Relaxed structures: R-3c GaF3(10-14) on Fm-3m CaO(100)

2 cells of GaF3(10-14) on 6 of CaO(100), with [1-210] along [001]; the film is strained by +1.3% and −0.8% in the plane and +0.5% along its normal. The learned potential PET-MAD placed the film on the substrate, for up to three pairs of terminations. DFT then relaxed up to 6 Å on each side of the interface, with the rest of the substrate held and the rest of the film rigid, and the same atoms of each slab alone.

The interface (48 Ca, 84 F, 28 Ga and 48 O atoms), relaxed in r2SCAN+rVV10:
208
Lattice="3.3892 3.3892 0 -10.1675 10.1675 0 0 0 50.4" pbc="T T F"
O -0.001 3.386 6.783
Ca -1.694 5.081 6.752
Ca 1.695 5.081 6.752
O -3.39 6.775 6.783
O -0.001 6.775 6.783
Ca -5.083 8.47 6.752
Ca -1.694 8.47 6.752
O -6.779 10.165 6.783
O -3.39 10.165 6.783
Ca -8.472 11.859 6.752
Ca -5.083 11.859 6.752
O -6.779 13.554 6.783
Ca 0.001 -0.001 9.118
O 1.694 1.694 9.128
Ca -3.388 3.388 9.118
Ca 0.001 3.388 9.118
O -1.695 5.084 9.128
O 1.694 5.084 9.128
Ca -6.778 6.777 9.118
Ca -3.389 6.777 9.118
O -5.085 8.473 9.128
O -1.695 8.473 9.128
Ca -6.778 10.166 9.118
O -5.085 11.862 9.128
O 0 0 11.509
Ca -1.695 1.695 11.509
Ca 1.695 1.695 11.509
O -3.389 3.389 11.509
O 0 3.389 11.509
Ca -5.084 5.084 11.509
Ca -1.695 5.084 11.509
O -6.778 6.778 11.509
O -3.389 6.778 11.509
Ca -8.473 8.473 11.509
Ca -5.084 8.473 11.509
O -6.778 10.167 11.509
Ca 0 0 13.906
O -1.695 1.695 13.906
O 1.695 1.695 13.906
Ca -3.389 3.389 13.906
Ca 0 3.389 13.906
O -5.084 5.084 13.906
O -1.695 5.084 13.906
Ca -6.778 6.778 13.906
Ca -3.389 6.778 13.906
O -8.473 8.473 13.906
O -5.084 8.473 13.906
Ca -6.778 10.167 13.906
O 0 0 16.302
Ca -1.695 1.695 16.302
Ca 1.695 1.695 16.302
O -3.389 3.389 16.302
O 0 3.389 16.302
Ca -5.084 5.084 16.302
Ca -1.695 5.084 16.302
O -6.778 6.778 16.302
O -3.389 6.778 16.302
Ca -8.473 8.473 16.302
Ca -5.084 8.473 16.302
O -6.778 10.167 16.302
Ca 0 0 18.699
O -1.695 1.695 18.699
O 1.695 1.695 18.699
Ca -3.389 3.389 18.699
Ca 0 3.389 18.699
O -5.084 5.084 18.699
O -1.695 5.084 18.699
Ca -6.778 6.778 18.699
Ca -3.389 6.778 18.699
O -8.473 8.473 18.699
O -5.084 8.473 18.699
Ca -6.778 10.167 18.699
Ca -8.451 11.875 20.99
O 0.012 0.023 21.129
Ca -1.684 1.699 21.122
O 0.058 3.35 21.141
Ca -1.702 5.065 21.106
O -3.409 6.742 21.071
O -0.007 6.755 21.092
Ca -1.716 8.447 21.081
Ca -8.452 8.505 21.105
Ca -5.092 8.472 21.087
O -6.791 10.248 21.109
O -3.401 10.166 21.094
O -8.422 8.641 23.324
O -1.642 1.688 23.366
Ca -3.448 6.737 23.41
O -1.783 8.379 23.362
O -5.123 8.463 23.386
Ca -0.024 3.452 23.534
O -1.704 4.998 23.475
Ca -0.032 6.757 23.544
Ca -6.659 10.166 23.52
Ca -3.398 10.156 23.519
Ca -10.108 10.215 23.673
O -8.205 11.952 24.344
F -4.42 6.552 25.548
F -5.16 10.501 25.463
F -0.005 0.834 25.79
F -0.19 6.065 25.8
F 0.498 3.479 26.029
Ga 1.611 1.635 26.147
F -7.535 10.049 26.355
Ga -0.774 4.622 26.688
F -2.52 5.309 26.707
F -4.054 8.722 26.828
Ga -5.812 9.496 26.765
Ga -3.347 6.993 26.873
F -7.114 12.503 27.415
F -6.482 7.925 27.521
F -1.486 3.081 27.553
F -1.785 7.703 27.562
F 0.933 1.337 28.02
F -0.365 5.269 28.372
F -5.496 10.323 28.369
F -4.167 6.609 28.464
Ga -9.941 10.088 28.975
F 1.94 4.224 29.085
F -8.174 9.288 29.056
Ga -2.218 2.553 29.208
Ga -7.349 7.618 29.22
F -3.113 4.262 29.262
Ga -4.817 5.056 29.29
F -3.137 9.282 29.258
F -0.746 3.213 30.124
F -2.125 6.926 30.115
F -5.853 8.299 30.117
F -7.15 12.1 30.118
F 0.755 0.806 30.683
F 0.336 5.519 30.857
F -4.456 5.877 30.927
F -4.763 10.611 30.87
F 1.328 3.198 31.776
Ga -0.387 4.031 31.77
F -2.099 4.865 31.766
Ga -2.928 6.572 31.771
F -3.756 8.282 31.776
Ga -5.47 9.114 31.77
F -7.183 9.949 31.766
Ga -8.012 11.656 31.771
F -1.078 2.555 32.714
F -1.441 7.258 32.714
F -6.162 7.639 32.714
F -6.524 12.342 32.714
F 0.012 4.848 33.428
F -3.743 6.162 33.427
F -5.072 9.932 33.428
F -8.826 11.246 33.427
Ga -1.891 2.146 34.372
F 2.327 3.827 34.368
F -2.718 3.855 34.377
Ga -4.433 4.688 34.372
Ga -6.974 7.229 34.372
F -7.802 8.939 34.377
F -2.756 8.911 34.368
Ga -9.517 9.771 34.372
F -0.403 2.831 35.315
F -1.735 6.601 35.316
F -5.487 7.915 35.315
F -6.819 11.685 35.316
F 0.684 5.125 36.028
F -4.035 5.505 36.03
F -4.4 10.209 36.028
F -9.118 10.589 36.03
F 1.709 2.818 36.979
Ga -0.006 3.65 36.973
F -1.719 4.484 36.969
Ga -2.548 6.192 36.974
F -3.375 7.901 36.979
Ga -5.09 8.734 36.973
F -6.803 9.568 36.969
Ga -7.632 11.276 36.974
F -0.698 2.175 37.917
F -1.06 6.878 37.916
F -5.782 7.258 37.917
F -6.144 11.961 37.916
F 0.381 4.467 38.635
F -3.359 5.81 38.641
F -4.702 9.551 38.635
F -8.442 10.894 38.641
F 2.718 3.447 39.547
F -2.365 8.531 39.547
Ga -1.534 1.754 39.569
F -2.342 3.471 39.551
Ga -4.039 4.332 39.567
Ga -6.618 6.838 39.569
F -7.426 8.554 39.551
Ga -9.123 9.415 39.567
F -0.042 2.401 40.482
F -1.291 6.227 40.481
F -5.126 7.484 40.482
F -6.375 11.311 40.481
F 1.073 4.746 41.274
F -3.636 5.118 41.27
F -4.011 9.83 41.274
F -8.72 10.201 41.27
F 2.064 2.467 42.013
F -1.351 4.133 42.028
F -3.019 7.551 42.013
F -6.435 9.216 42.028
Ga 0.326 3.247 42.116
Ga -2.141 5.87 42.115
Ga -4.758 8.33 42.116
Ga -7.225 10.953 42.115
F -0.065 2.38 43.56
F -1.307 6.259 43.578
F -5.149 7.464 43.56
F -6.391 11.342 43.578

The strained slab of R-3c GaF3(10-14) alone (84 F and 28 Ga atoms), relaxed in r2SCAN+rVV10:
112
Lattice="3.3892 3.3892 0 -10.1675 10.1675 0 0 0 32" pbc="T T F"
F -0.325 5.253 6.822
F -5.407 10.334 6.82
F 0.907 1.439 6.857
F -4.168 6.526 6.852
Ga 1.766 1.826 8.303
Ga -0.697 4.438 8.296
Ga -3.316 6.91 8.303
Ga -5.78 9.522 8.295
F 0.988 3.566 8.394
F -2.431 5.232 8.389
F -4.096 8.649 8.396
F -7.514 10.317 8.385
F -1.453 2.931 9.12
F -1.803 7.663 9.122
F -6.535 8.014 9.119
F -6.889 12.747 9.123
F 0.933 1.463 9.936
F -0.336 5.28 9.926
F -4.153 6.548 9.933
F -5.418 10.366 9.924
Ga -2.224 2.535 10.83
Ga -4.799 5.045 10.832
Ga -7.307 7.619 10.829
Ga -9.884 10.129 10.832
F -3.086 4.229 10.854
F 1.978 4.211 10.854
F -8.171 9.312 10.853
F -3.104 9.296 10.854
F -0.751 3.225 11.756
F -2.098 6.962 11.757
F -5.832 8.307 11.756
F -7.184 12.043 11.755
F 0.692 0.795 12.488
F 0.333 5.513 12.486
F -4.392 5.878 12.488
F -4.749 10.596 12.486
F 1.348 3.2 13.425
Ga -0.367 4.033 13.42
F -2.08 4.867 13.416
Ga -2.908 6.575 13.42
F -3.736 8.284 13.425
Ga -5.451 9.117 13.42
F -7.164 9.951 13.416
Ga -7.992 11.659 13.42
F -1.058 2.557 14.364
F -1.421 7.261 14.363
F -6.142 7.641 14.364
F -6.505 12.344 14.363
F 0.031 4.85 15.078
F -3.723 6.165 15.076
F -5.053 9.934 15.078
F -8.807 11.248 15.076
Ga -1.871 2.148 16.021
F 2.347 3.83 16.017
F -2.698 3.858 16.026
Ga -4.413 4.69 16.021
Ga -6.955 7.232 16.021
F -7.782 8.941 16.026
F -2.737 8.914 16.017
Ga -9.497 9.774 16.021
F -0.384 2.834 16.964
F -1.716 6.604 16.965
F -5.467 7.918 16.964
F -6.799 11.687 16.965
F 0.704 5.127 17.677
F -4.015 5.508 17.679
F -4.38 10.211 17.677
F -9.099 10.591 17.679
F 1.728 2.82 18.628
Ga 0.013 3.653 18.622
F -1.699 4.487 18.618
Ga -2.528 6.194 18.623
F -3.355 7.904 18.628
Ga -5.07 8.736 18.622
F -6.783 9.571 18.618
Ga -7.612 11.278 18.623
F -0.678 2.177 19.566
F -1.041 6.88 19.566
F -5.762 7.261 19.566
F -6.124 11.964 19.566
F 0.401 4.47 20.284
F -3.339 5.813 20.29
F -4.683 9.553 20.284
F -8.423 10.896 20.29
Ga -1.514 1.756 21.219
F 2.738 3.45 21.196
F -2.322 3.473 21.2
Ga -4.019 4.334 21.216
Ga -6.598 6.84 21.219
F -2.346 8.533 21.196
F -7.406 8.557 21.2
Ga -9.103 9.418 21.216
F -0.023 2.403 22.131
F -1.271 6.23 22.13
F -5.106 7.487 22.131
F -6.355 11.313 22.13
F 1.093 4.749 22.923
F -3.617 5.12 22.92
F -3.991 9.832 22.923
F -8.7 10.204 22.92
F 2.084 2.47 23.662
F -1.332 4.135 23.677
F -3 7.553 23.662
F -6.416 9.219 23.677
Ga 0.345 3.249 23.765
Ga -2.121 5.872 23.764
Ga -4.738 8.333 23.765
Ga -7.205 10.956 23.764
F -0.046 2.383 25.209
F -1.287 6.261 25.227
F -5.13 7.466 25.209
F -6.371 11.345 25.227
